Relaxed point defects in AgAu6Sc7O14 (P-1)

Each is one defect in a periodic cell, named by the atoms that it adds and removes. Nearby atoms may have rearranged, and its site needn't be the most stable one. Unless it was free, the lattice is the bulk crystal's, which may come from another functional.

One O vacancy (Ag4Au24O55Sc28, charge +2), loosely relaxed in r2SCAN:
111
Lattice="7.9336 -6.6947 -6.1119 1.2198 -1.4081 12.2224 -7.9339 -8.103 6.1114" pbc="T T T"
O 5.514 -8.745 -4.07
Sc 5.905 -7.083 -2.84
O 4.146 -7.428 -2.071
O 3.697 -4.269 -2.076
Au 2.341 -12.733 0.026
Au 4.893 -10.549 -0.029
Au 1.852 -9.51 -0.027
Au 7.295 -8.435 -0.043
Ag 4.194 -7.421 0.042
Au 1.237 -6.334 -0.011
Au 3.696 -4.271 -0.035
Au 0.605 -3.073 0.025
Ag -0.028 -14.771 0.092
O 4.912 -10.558 2.021
O 1.855 -9.499 2.004
O 7.288 -8.473 1.989
O -1.26 -8.429 2.031
O 1.232 -6.356 2.021
O -1.838 -5.272 2.043
O 3.696 -4.27 2.006
O 2.345 -12.69 2.067
O -0.539 -11.681 2.062
O 4.288 -7.396 2.139
O 0.654 -3.095 2.07
Sc -2.432 -11.973 2.988
Sc 3.09 -10.899 2.965
Sc -0.003 -9.792 2.972
Sc 1.856 -4.626 2.967
Sc -1.222 -3.524 3.006
Sc -3.071 -8.792 3.09
Sc 5.5 -8.793 3.08
Sc 2.454 -7.757 3.093
Sc -0.6 -6.685 3.066
Sc -3.668 -5.657 3.084
Sc 4.898 -5.661 3.105
Sc 0.673 -12.839 3.333
Sc 1.351 -1.562 3.332
O -1.189 -13.433 4.023
O -1.801 -10.241 4.033
O 0.598 -8.1 4.002
O 0.021 -4.895 4.038
O -3.046 -3.833 4.039
O -0.601 -1.701 4.01
O 1.268 -11.126 4.116
O -4.902 -9.165 4.102
O 3.663 -9.201 4.063
O 6.17 -7.052 4.09
O -2.417 -7.037 4.086
O 3.031 -5.973 4.08
O 2.555 -2.928 4.095
Au 1.824 -14.44 6.076
Au -1.224 -13.416 6.094
Au -1.794 -10.231 6.073
Au -4.988 -9.153 6.135
Au 3.634 -9.178 6.091
Ag 0.594 -8.092 6.117
Au 6.204 -7.092 6.124
Au -2.425 -7.037 6.113
Au 3.021 -5.987 6.116
Au 0.001 -4.937 6.09
Au 2.518 -2.874 6.127
Au 1.235 -11.213 6.155
O 1.865 -14.417 8.109
O -1.231 -13.394 8.137
O 4.265 -12.375 8.129
O -1.78 -10.235 8.112
O 3.607 -9.17 8.12
O -2.442 -7.026 8.141
O -0.008 -4.951 8.14
O 2.487 -2.856 8.146
O 1.22 -11.28 8.185
O -4.987 -9.198 8.17
O 0.605 -8.099 8.229
O 6.143 -7.097 8.16
O 3.02 -5.966 8.156
Sc 0.031 -14.83 9.101
Sc -3.598 -10.582 9.061
Sc 4.84 -10.596 9.072
Sc -4.265 -7.415 9.099
Sc 4.222 -7.397 9.079
Sc 0.625 -3.154 9.12
Sc 2.441 -12.692 9.186
Sc -0.601 -11.653 9.183
Sc 1.798 -9.498 9.205
Sc -1.227 -8.456 9.168
Sc 1.193 -6.347 9.192
Sc -1.827 -5.274 9.183
Sc 3.661 -4.238 9.224
O -3.092 -8.824 10.075
O -6.159 -7.76 10.13
O -3.695 -5.649 10.144
O 1.219 -1.415 10.08
O 0.612 -13.081 10.189
O -2.438 -11.96 10.177
O 3.068 -10.927 10.163
O -0.032 -9.886 10.195
O 2.461 -7.735 10.182
O -0.644 -6.685 10.199
O 1.812 -4.556 10.206
O -1.188 -3.513 10.187
Au 0.646 -13.131 12.238
Au -2.436 -11.967 12.223
Au -0.041 -9.863 12.222
Ag -3.048 -8.811 12.202
Au -0.64 -6.685 12.231
Au -3.673 -5.665 12.191
Au -1.144 -3.457 12.225
O -2.445 -11.976 14.27
O -3.036 -8.806 14.326
Sc -4.886 -9.167 15.252
O -4.295 -7.409 16.322

One O vacancy (Ag4Au24O55Sc28, charge +1, atomic moments summing to 0.6 μB), relaxed in r2SCAN:
111
Lattice="7.9336 -6.6947 -6.1119 1.2198 -1.4081 12.2224 -7.9339 -8.103 6.1114" pbc="T T T"
O 5.494 -8.81 -4.085
Sc 5.979 -7.07 -3.005
O 4.23 -7.411 -2.112
O 3.682 -4.25 -2.06
Au 2.379 -12.706 0.014
Au 4.89 -10.55 -0.018
Au 1.854 -9.509 -0.02
Au 7.308 -8.434 -0.042
Ag 4.24 -7.408 0.005
Au 1.243 -6.337 -0.001
Au 3.684 -4.256 -0.018
Au 0.608 -3.112 0.017
Ag -0.009 -14.797 0.305
O -0.58 -11.636 2.042
O 4.898 -10.564 2.027
O 1.855 -9.511 2.017
O 7.31 -8.465 2.003
O -1.256 -8.437 2.03
O 1.235 -6.343 2.033
O 3.683 -4.254 2.024
O 2.41 -12.678 2.052
O 4.279 -7.399 2.112
O -1.837 -5.282 2.051
O 0.635 -3.153 2.062
Sc -2.438 -11.97 3.017
Sc 3.081 -10.91 3.009
Sc -0.004 -9.808 2.997
Sc 1.85 -4.611 3.014
Sc -1.223 -3.53 3.032
Sc -3.075 -8.792 3.078
Sc 5.496 -8.793 3.052
Sc 2.452 -7.756 3.079
Sc -0.599 -6.695 3.063
Sc -3.672 -5.659 3.078
Sc 4.898 -5.66 3.071
Sc 0.645 -12.919 3.167
Sc 1.298 -1.503 3.19
O -1.193 -13.437 4.006
O -1.812 -10.228 4.046
O 0.604 -8.104 4.006
O -0.608 -1.702 4.006
O 1.233 -11.214 4.075
O -4.898 -9.178 4.094
O 3.662 -9.188 4.068
O 6.145 -7.053 4.073
O -2.419 -7.042 4.085
O 3.043 -5.978 4.08
O 0.012 -4.917 4.059
O -3.052 -3.849 4.054
O 2.494 -2.861 4.081
Au -1.218 -13.423 6.077
Au 1.226 -11.246 6.122
Au -1.801 -10.222 6.085
Au -4.95 -9.166 6.125
Au 3.634 -9.171 6.101
Ag 0.602 -8.101 6.119
Au 6.17 -7.067 6.106
Au -2.42 -7.038 6.116
Au 3.029 -5.988 6.117
Au 0.005 -4.936 6.109
Au 2.483 -2.833 6.125
O 1.854 -14.44 8.121
O -1.222 -13.405 8.127
O 4.272 -12.362 8.136
O -1.797 -10.231 8.124
O 3.617 -9.166 8.133
O -2.433 -7.031 8.147
O 6.104 -7.047 8.14
O 1.222 -11.271 8.159
O -4.926 -9.192 8.159
O 0.607 -8.099 8.229
O 3.028 -5.979 8.157
O 0.002 -4.936 8.155
O 2.464 -2.832 8.156
Sc -3.614 -10.574 9.111
Sc 4.855 -10.584 9.11
Sc -4.259 -7.416 9.121
Sc 4.244 -7.399 9.117
Sc 0.035 -14.833 9.156
Sc 2.44 -12.689 9.157
Sc -0.604 -11.655 9.153
Sc 1.804 -9.5 9.196
Sc -1.222 -8.457 9.177
Sc 1.199 -6.345 9.186
Sc -1.822 -5.274 9.174
Sc 3.657 -4.234 9.193
Sc 0.623 -3.137 9.175
O -3.075 -8.817 10.102
O -6.152 -7.757 10.126
O 0.616 -13.058 10.172
O -2.433 -11.973 10.174
O 3.059 -10.928 10.166
O -0.027 -9.894 10.187
O 2.46 -7.741 10.188
O -0.637 -6.682 10.201
O -3.676 -5.65 10.159
O 1.823 -4.564 10.198
O -1.21 -3.511 10.178
O 1.214 -1.41 10.167
Au 0.635 -13.093 12.218
Au -2.436 -11.971 12.22
Au -0.036 -9.869 12.219
Ag -3.06 -8.812 12.222
Au -6.11 -7.753 12.189
Au -0.635 -6.691 12.236
Au -3.666 -5.665 12.202
Au -1.176 -3.488 12.213
O -2.445 -11.974 14.267
O -3.056 -8.808 14.34
Sc -4.901 -9.166 15.311
O -4.297 -7.387 16.314

One Ag vacancy (Ag3Au24O56Sc28, charge -1), loosely relaxed in r2SCAN:
111
Lattice="7.9336 -6.6947 -6.1119 1.2198 -1.4081 12.2224 -7.9339 -8.103 6.1114" pbc="T T T"
O 5.51 -8.837 -4.093
Sc 6.145 -7.04 -3.13
O 4.287 -7.402 -2.126
O 3.668 -4.234 -2.047
Au 2.429 -12.681 0.008
Au 4.871 -10.554 0.001
Au 1.853 -9.507 -0.01
Au 7.288 -8.464 -0.007
Ag 4.284 -7.396 -0.015
Au 1.25 -6.335 0.001
Au 3.665 -4.24 -0.001
Au 0.603 -3.17 0.002
O 2.448 -12.687 2.042
O -0.61 -11.629 2.03
O 4.875 -10.562 2.047
O 1.85 -9.524 2.028
O -1.246 -8.459 2.028
O 7.289 -8.458 2.032
O 1.239 -6.32 2.037
O -1.841 -5.297 2.046
O 3.664 -4.237 2.044
O 0.606 -3.18 2.042
O 0.009 -14.796 2.094
O 4.272 -7.396 2.099
Sc 0.593 -13.09 3.009
Sc 0.005 -9.862 3.038
Sc -0.596 -6.709 3.034
Sc 1.185 -1.367 3.006
Sc -2.433 -11.973 3.053
Sc 3.042 -10.938 3.064
Sc -3.075 -8.793 3.06
Sc 5.481 -8.792 3.066
Sc 2.442 -7.749 3.05
Sc -3.673 -5.655 3.067
Sc 4.888 -5.652 3.058
Sc 1.834 -4.559 3.071
Sc -1.222 -3.534 3.059
O 0.606 -8.108 3.997
O -1.242 -13.373 4.071
O 1.21 -11.273 4.059
O -1.823 -10.209 4.06
O -4.888 -9.187 4.081
O 3.642 -9.176 4.073
O -2.415 -7.045 4.074
O 6.115 -7.041 4.076
O 3.038 -5.978 4.079
O 0.001 -4.946 4.069
O -3.055 -3.866 4.069
O 2.445 -2.802 4.065
O -0.628 -1.787 4.066
Au -1.241 -13.391 6.11
Au 1.216 -11.253 6.101
Au -1.813 -10.211 6.1
Au -4.895 -9.174 6.11
Au 3.636 -9.161 6.109
Ag 0.61 -8.101 6.109
Au -2.416 -7.041 6.109
Au 6.115 -7.027 6.105
Au 3.032 -5.992 6.118
Au 0.005 -4.946 6.116
Au 2.463 -2.807 6.107
O 1.853 -14.417 8.149
O 4.278 -12.339 8.149
O 1.223 -11.26 8.149
O -1.814 -10.227 8.138
O -4.889 -9.164 8.139
O 3.639 -9.161 8.143
O -2.42 -7.031 8.145
O 6.112 -7.018 8.133
O 2.468 -2.832 8.147
O -1.222 -13.404 8.152
O 0.618 -8.097 8.221
O 3.046 -5.998 8.158
O 0.013 -4.932 8.159
Sc -0.612 -11.647 9.147
Sc 4.897 -10.551 9.149
Sc 0.042 -14.838 9.206
Sc 2.445 -12.672 9.161
Sc -3.664 -10.553 9.159
Sc 1.82 -9.497 9.182
Sc -1.218 -8.456 9.166
Sc -4.259 -7.413 9.155
Sc 4.301 -7.414 9.157
Sc 1.218 -6.343 9.182
Sc -1.818 -5.268 9.154
Sc 3.656 -4.235 9.164
Sc 0.63 -3.113 9.208
O -3.048 -8.81 10.118
O 1.216 -1.408 10.122
O 0.617 -13.026 10.175
O -2.441 -11.969 10.174
O 3.065 -10.909 10.172
O -0.015 -9.885 10.179
O -6.068 -7.747 10.184
O 2.47 -7.747 10.188
O -0.626 -6.681 10.19
O -3.651 -5.644 10.172
O 1.833 -4.575 10.187
O -1.225 -3.519 10.175
Au 0.612 -13.031 12.214
Au -2.444 -11.962 12.219
Au -0.03 -9.868 12.215
Ag -3.062 -8.806 12.232
Au -6.067 -7.736 12.223
Au -0.632 -6.696 12.229
Au -3.65 -5.648 12.218
Au -1.211 -3.522 12.209
O -2.444 -11.972 14.265
O -3.063 -8.805 14.343
Sc -4.922 -9.164 15.345
O -4.286 -7.369 16.311

One Sc vacancy (Ag4Au24O56Sc27, charge -3), relaxed in r2SCAN:
111
Lattice="7.9336 -6.6947 -6.1119 1.2198 -1.4081 12.2224 -7.9339 -8.103 6.1114" pbc="T T T"
O 5.507 -8.813 -4.082
Sc 6.111 -7.02 -3.071
O 4.269 -7.407 -2.106
O 3.645 -4.253 -2.053
Ag 0.002 -14.789 0.007
Au 2.42 -12.688 -0.008
Au 1.925 -9.49 -0.042
Au 7.291 -8.46 -0.004
Ag 4.263 -7.399 0.009
Au 1.244 -6.329 -0.01
Au 3.656 -4.25 -0.009
Au 0.605 -3.151 0.002
O -0.68 -11.872 1.949
O 2.091 -9.468 1.935
O 2.445 -12.707 2.019
O 4.913 -10.575 2.049
O 7.301 -8.458 2.032
O -1.41 -8.269 1.956
O 1.241 -6.308 2.012
O 3.666 -4.237 2.037
O 0.614 -3.166 2.045
O 0.008 -14.826 2.115
O 4.3 -7.377 2.116
O -1.847 -5.258 2.053
Sc 2.95 -10.899 3.046
Sc 0.588 -12.964 3.065
Sc -2.362 -11.902 3.052
Sc -2.981 -8.821 3.074
Sc 5.449 -8.801 3.053
Sc 2.368 -7.812 3.057
Sc -0.574 -6.802 3.056
Sc -3.646 -5.67 3.06
Sc 4.864 -5.661 3.078
Sc 1.826 -4.597 3.07
Sc -1.22 -3.545 3.054
Sc 1.203 -1.387 3.072
O -1.245 -13.39 4.103
O -4.935 -9.17 4.076
O 3.665 -9.182 4.096
O 0.691 -7.886 4.105
O 6.132 -7.05 4.081
O -2.432 -7.027 4.108
O 3.057 -5.955 4.082
O -0.001 -4.904 4.064
O -3.06 -3.86 4.071
O 2.458 -2.817 4.06
O -0.633 -1.775 4.076
O 1.373 -11.459 4.156
O -2.068 -10.254 4.159
Au -1.248 -13.401 6.13
Au 1.253 -11.315 6.134
Au -1.883 -10.224 6.135
Au -4.928 -9.165 6.106
Au 3.643 -9.168 6.119
Ag 0.606 -8.114 6.129
Au 6.117 -7.054 6.118
Au -2.419 -7.032 6.131
Au 3.033 -5.984 6.116
Au 0.008 -4.934 6.105
Au -3.039 -3.864 6.118
Au 2.462 -2.817 6.1
O 1.838 -14.437 8.14
O 4.285 -12.341 8.144
O -4.902 -9.162 8.141
O 6.094 -7.044 8.15
O 2.454 -2.835 8.138
O -1.228 -13.395 8.167
O 1.206 -11.256 8.172
O -1.801 -10.222 8.17
O 3.637 -9.165 8.15
O 0.604 -8.105 8.226
O -2.418 -7.039 8.163
O 3.038 -5.99 8.157
O 0.01 -4.945 8.153
Sc 2.447 -12.674 9.139
Sc -3.66 -10.555 9.138
Sc 0.615 -3.158 9.144
Sc 0.011 -14.812 9.158
Sc -0.613 -11.636 9.172
Sc 4.891 -10.556 9.153
Sc 1.817 -9.5 9.181
Sc -1.223 -8.456 9.191
Sc -4.276 -7.392 9.168
Sc 4.301 -7.401 9.15
Sc 1.218 -6.354 9.176
Sc -1.844 -5.269 9.17
Sc 3.686 -4.232 9.183
O 0.625 -13.039 10.149
O 3.051 -10.924 10.145
O -3.063 -8.813 10.12
O 1.209 -1.416 10.114
O -2.446 -11.961 10.174
O -0.003 -9.891 10.177
O -6.069 -7.78 10.186
O 2.459 -7.747 10.178
O -0.616 -6.678 10.196
O -3.636 -5.651 10.17
O 1.822 -4.569 10.178
O -1.203 -3.512 10.176
Au 0.599 -13.128 12.19
Au -2.454 -11.963 12.214
Au -0.08 -9.809 12.205
Ag -3.05 -8.815 12.235
Au -6.074 -7.766 12.216
Au -0.629 -6.676 12.24
Au -3.645 -5.658 12.21
Au -1.197 -3.514 12.215
O -2.463 -11.971 14.246
O -3.077 -8.794 14.341
Sc -4.868 -9.164 15.282
O -4.298 -7.372 16.292

One Au vacancy (Ag4Au23O56Sc28, charge -1), loosely relaxed in r2SCAN:
111
Lattice="7.9336 -6.6947 -6.1119 1.2198 -1.4081 12.2224 -7.9339 -8.103 6.1114" pbc="T T T"
O 5.518 -8.79 -4.091
Sc 6.101 -7.048 -3.053
O 4.267 -7.395 -2.102
O 3.663 -4.238 -2.052
Au 2.416 -12.692 0.01
Au 1.85 -9.514 -0.012
Au 7.292 -8.465 -0.004
Ag 4.253 -7.305 -0.002
Au 1.248 -6.339 -0.003
Au 3.666 -4.239 -0.005
Au 0.609 -3.15 0.005
Ag 0.002 0 -0.001
O 2.429 -12.699 2.041
O -0.604 -11.64 2.044
O 1.845 -9.522 2.017
O -1.242 -8.466 2.033
O 7.304 -8.459 2.023
O 1.233 -6.325 2.031
O -1.827 -5.314 2.042
O 3.664 -4.247 2.039
O 0.595 -3.166 2.048
O 0.002 -14.785 2.112
O 4.879 -10.566 2.097
O 4.272 -7.393 2.097
Sc 3.105 -10.922 3.005
Sc 0.019 -9.858 3.045
Sc 5.458 -8.852 3.021
Sc 2.443 -7.756 3.048
Sc -0.599 -6.708 3.04
Sc 1.818 -4.566 3.046
Sc 0.617 -13.041 3.085
Sc -2.436 -11.966 3.057
Sc -3.068 -8.781 3.061
Sc 4.874 -5.667 3.086
Sc -3.655 -5.599 3.125
Sc -1.284 -3.541 3.104
Sc 1.191 -1.404 3.06
O 0.609 -8.108 4
O -3.059 -3.867 4.014
O -1.237 -13.369 4.085
O 1.227 -11.26 4.068
O -1.823 -10.209 4.062
O -4.898 -9.177 4.072
O 3.625 -9.157 4.083
O 6.122 -7.057 4.074
O -2.411 -7.049 4.084
O 3.025 -5.976 4.079
O 0.002 -4.945 4.068
O 2.447 -2.814 4.058
O -0.627 -1.77 4.083
Au -1.243 -13.391 6.124
Au 1.215 -11.256 6.109
Au -1.809 -10.211 6.102
Au -4.909 -9.168 6.105
Au 3.621 -9.158 6.113
Ag 0.608 -8.098 6.112
Au -2.411 -7.046 6.111
Au 6.129 -7.039 6.107
Au 3.028 -5.992 6.118
Au 0.008 -4.957 6.104
Au 2.463 -2.815 6.097
O 1.837 -14.427 8.147
O 4.243 -12.348 8.147
O -1.814 -10.227 8.14
O -4.913 -9.172 8.14
O 3.639 -9.174 8.145
O -2.428 -7.041 8.138
O 6.121 -7.023 8.144
O 0.015 -4.946 8.142
O 2.469 -2.828 8.134
O -1.236 -13.397 8.163
O 1.209 -11.269 8.157
O 0.611 -8.098 8.224
O 3.038 -5.995 8.159
Sc -3.661 -10.561 9.14
Sc -4.259 -7.414 9.148
Sc 4.286 -7.426 9.133
Sc -1.863 -5.236 9.111
Sc 0.617 -3.158 9.139
Sc 0.004 -14.821 9.159
Sc 2.441 -12.674 9.169
Sc -0.619 -11.636 9.167
Sc 4.922 -10.599 9.197
Sc 1.824 -9.502 9.172
Sc -1.222 -8.443 9.179
Sc 1.201 -6.351 9.197
Sc 3.659 -4.239 9.164
O -3.06 -8.82 10.111
O 1.223 -1.414 10.108
O 0.601 -13.044 10.177
O -2.452 -11.967 10.179
O 3.048 -10.918 10.18
O -0.017 -9.882 10.185
O -6.079 -7.757 10.188
O 2.467 -7.749 10.185
O -0.639 -6.673 10.191
O -3.667 -5.675 10.178
O 1.831 -4.565 10.181
O -1.179 -3.514 10.175
Au 0.614 -13.055 12.222
Au -2.449 -11.96 12.223
Au -0.027 -9.874 12.22
Ag -3.05 -8.794 12.226
Au -6.085 -7.753 12.224
Au -0.626 -6.704 12.228
Au -3.677 -5.665 12.219
Au -1.176 -3.5 12.21
O -2.443 -11.971 14.267
O -3.045 -8.793 14.335
Sc -4.873 -9.149 15.267
O -4.304 -7.388 16.315

One interstitial O atom (Ag4Au24O57Sc28, charge -2), relaxed in r2SCAN:
113
Lattice="7.9336 -6.6947 -6.1119 1.2198 -1.4081 12.2224 -7.9339 -8.103 6.1114" pbc="T T T"
O 5.525 -8.835 -4.11
Sc 6.078 -7.015 -3.078
O 4.253 -7.455 -2.19
O 3.531 -4.65 -1.986
Au 1.897 -9.503 -0.065
Ag 4.265 -7.401 -0.06
Au 1.227 -6.363 -0.052
Au 2.404 -12.662 -0.045
Au 7.288 -8.459 -0.017
Au 3.603 -4.458 0.041
Au 0.593 -3.158 0.027
O 2.437 -12.685 2.006
O -0.658 -11.663 2.04
O 4.921 -10.573 2.024
O 1.962 -9.505 1.959
O -1.303 -8.45 2.026
O 7.31 -8.449 2.011
O 1.235 -6.312 1.996
O -1.842 -5.291 2.041
O -0.005 -14.793 2.094
O 4.305 -7.371 2.079
O 3.662 -4.231 2.071
O 0.6 -3.162 2.065
Sc 0.047 -9.84 2.813
Sc 0.575 -13.017 3.035
Sc 3.071 -10.94 3.032
Sc 5.495 -8.789 3.019
Sc 2.459 -7.734 3.019
Sc -0.608 -6.744 3.01
Sc -3.679 -5.706 3.061
Sc 4.868 -5.637 3.097
Sc 1.823 -4.573 3.051
Sc -1.235 -3.543 3.063
Sc 1.188 -1.382 3.072
Sc -2.523 -11.867 3.377
Sc -3.115 -8.925 3.378
O 0.657 -8.097 3.923
O 1.271 -11.26 4.005
O 3.671 -9.169 4.029
O -1.221 -13.393 4.118
O -1.396 -10.124 4.115
O -5.204 -8.858 4.138
O -2.403 -7.036 4.11
O 6.109 -7.049 4.085
O 3.023 -5.979 4.085
O -0.003 -4.954 4.057
O -3.066 -3.882 4.052
O 2.434 -2.81 4.073
O -0.645 -1.774 4.066
O -3.658 -10.57 4.491
Ag 0.632 -8.107 6.05
Au 1.822 -14.406 6.07
Au -1.245 -13.396 6.145
Au 1.241 -11.264 6.06
Au -1.592 -10.153 6.137
Au 3.629 -9.201 6.051
Au -2.404 -7.029 6.129
Au 6.15 -7.017 6.126
Au 3.022 -5.969 6.132
Au 0.006 -4.96 6.102
Au -3.043 -3.869 6.093
Au 2.473 -2.852 6.116
Au -5.079 -9 6.152
O 1.756 -14.354 8.091
O 4.274 -12.382 8.12
O 1.184 -11.27 8.124
O 3.598 -9.266 8.07
O 6.161 -6.975 8.149
O 0.014 -4.945 8.145
O 2.481 -2.892 8.142
O -1.258 -13.379 8.178
O -1.831 -10.218 8.161
O -4.914 -9.169 8.171
O 0.608 -8.09 8.184
O -2.419 -7.018 8.155
O 3.046 -5.939 8.161
Sc 4.279 -7.452 8.927
Sc 2.428 -12.665 9.144
Sc 4.891 -10.588 9.109
Sc -4.265 -7.406 9.131
Sc 0.663 -3.154 9.134
Sc -0.006 -14.798 9.179
Sc -0.63 -11.626 9.166
Sc -3.665 -10.551 9.172
Sc 1.796 -9.505 9.151
Sc -1.215 -8.444 9.155
Sc 1.262 -6.351 9.165
Sc -1.796 -5.269 9.177
Sc 3.795 -4.214 9.494
O 3.053 -10.918 10.131
O -3.057 -8.793 10.118
O 2.453 -7.796 10.128
O 1.19 -1.385 10.058
O 0.6 -13.021 10.182
O -2.452 -11.955 10.206
O -0.02 -9.875 10.181
O -6.084 -7.727 10.16
O -0.607 -6.684 10.188
O -3.644 -5.645 10.156
O 1.809 -4.576 10.219
O -1.2 -3.502 10.157
Ag 1.204 -16.177 12.184
Au 0.58 -13.059 12.23
Au -0.052 -9.864 12.223
Ag -2.973 -8.868 12.233
Au -0.622 -6.699 12.226
Au -3.648 -5.671 12.198
Au -1.186 -3.519 12.192
Au -2.449 -11.966 12.269
O -2.447 -11.971 14.288
O -2.997 -8.846 14.335
Sc -4.913 -9.135 15.05
O -4.323 -7.357 16.246

One interstitial Ag atom (Ag5Au24O56Sc28, charge +1), loosely relaxed in r2SCAN:
113
Lattice="7.9336 -6.6947 -6.1119 1.2198 -1.4081 12.2224 -7.9339 -8.103 6.1114" pbc="T T T"
O 5.502 -8.841 -4.093
Sc 6.091 -7.059 -3.08
O 4.262 -7.399 -2.12
O 3.656 -4.256 -2.06
Au 2.352 -12.672 0.001
Au 4.864 -10.538 -0.012
Au 1.838 -9.503 -0.009
Au 7.288 -8.471 -0.02
Ag 4.256 -7.41 -0.012
Au 1.249 -6.34 -0.017
Au 3.616 -4.273 -0.015
Au 0.579 -3.164 -0.001
O 2.397 -12.693 2.043
O -0.611 -11.644 2.026
O 4.875 -10.571 2.027
O 1.849 -9.512 2.029
O -1.279 -8.471 2.033
O 7.302 -8.462 2.01
O 1.246 -6.336 2.022
O -1.853 -5.293 2.02
O 3.644 -4.233 2.026
O 0.589 -3.176 2.042
O -0.009 -14.791 2.098
O 4.257 -7.404 2.097
Sc -2.457 -11.985 3.006
Sc 3.038 -10.94 3.029
Sc -0.002 -9.861 2.997
Sc 5.483 -8.799 3.034
Sc -0.603 -6.703 2.974
Sc -3.695 -5.651 3.034
Sc 4.877 -5.651 3.022
Sc 1.821 -4.573 3.045
Sc 0.581 -13.052 3.09
Sc -3.096 -8.796 3.076
Sc 2.446 -7.752 3.082
Sc -1.237 -3.545 3.06
Sc 1.182 -1.399 3.051
O 0.607 -8.104 3.988
O -1.268 -13.389 4.066
O 1.199 -11.242 4.066
O -1.861 -10.265 4.061
O -4.914 -9.167 4.093
O 3.688 -9.21 4.064
O -2.469 -7.01 4.07
O 6.116 -7.045 4.052
O 3.062 -5.939 4.075
O -0.011 -4.974 4.054
O -3.068 -3.877 4.061
O 2.413 -2.816 4.069
O -0.645 -1.788 4.063
Ag -0.642 -8.324 5.806
Au -1.247 -13.431 6.101
Au 1.184 -11.204 6.104
Au -2.026 -10.527 6.103
Au 3.921 -9.367 6.09
Au -4.944 -9.17 6.124
Ag 9.136 -8.109 6.102
Au 6.125 -7.047 6.082
Au -2.743 -6.838 6.109
Au 3.208 -5.704 6.104
Au -0.006 -5.011 6.095
Au 2.435 -2.786 6.106
Ag 1.795 -7.891 6.354
O 1.834 -14.43 8.141
O -1.225 -13.398 8.137
O 4.254 -12.336 8.141
O 1.195 -11.246 8.144
O -1.873 -10.282 8.129
O 3.66 -9.202 8.127
O -2.503 -7.003 8.135
O 6.103 -7.048 8.114
O 3.053 -5.95 8.144
O -0.01 -4.969 8.134
O 2.457 -2.83 8.14
O -4.926 -9.169 8.154
O 0.585 -8.109 8.204
Sc 2.423 -12.669 9.14
Sc -1.257 -8.463 9.106
Sc 4.282 -7.419 9.128
Sc 0.609 -3.164 9.117
Sc 0.005 -14.816 9.151
Sc -0.633 -11.643 9.173
Sc -3.688 -10.564 9.182
Sc 4.879 -10.564 9.169
Sc 1.794 -9.509 9.204
Sc -4.293 -7.414 9.175
Sc 1.19 -6.355 9.196
Sc -1.848 -5.278 9.173
Sc 3.644 -4.232 9.204
O -3.064 -8.81 10.104
O 1.197 -1.424 10.106
O 0.601 -13.041 10.164
O -2.458 -11.983 10.182
O 3.037 -10.92 10.176
O -0.052 -9.873 10.173
O -6.112 -7.754 10.195
O 2.464 -7.747 10.163
O -0.658 -6.706 10.168
O -3.684 -5.641 10.176
O 1.798 -4.574 10.18
O -1.21 -3.524 10.159
Au 0.604 -13.057 12.206
Au -2.434 -11.943 12.224
Au -0.061 -9.872 12.212
Ag -3.06 -8.804 12.213
Au -6.098 -7.746 12.224
Au -0.654 -6.713 12.206
Au -3.681 -5.673 12.215
Au -1.166 -3.546 12.202
O -2.468 -11.962 14.268
O -3.075 -8.817 14.321
Sc -4.904 -9.158 15.282
O -4.316 -7.375 16.295
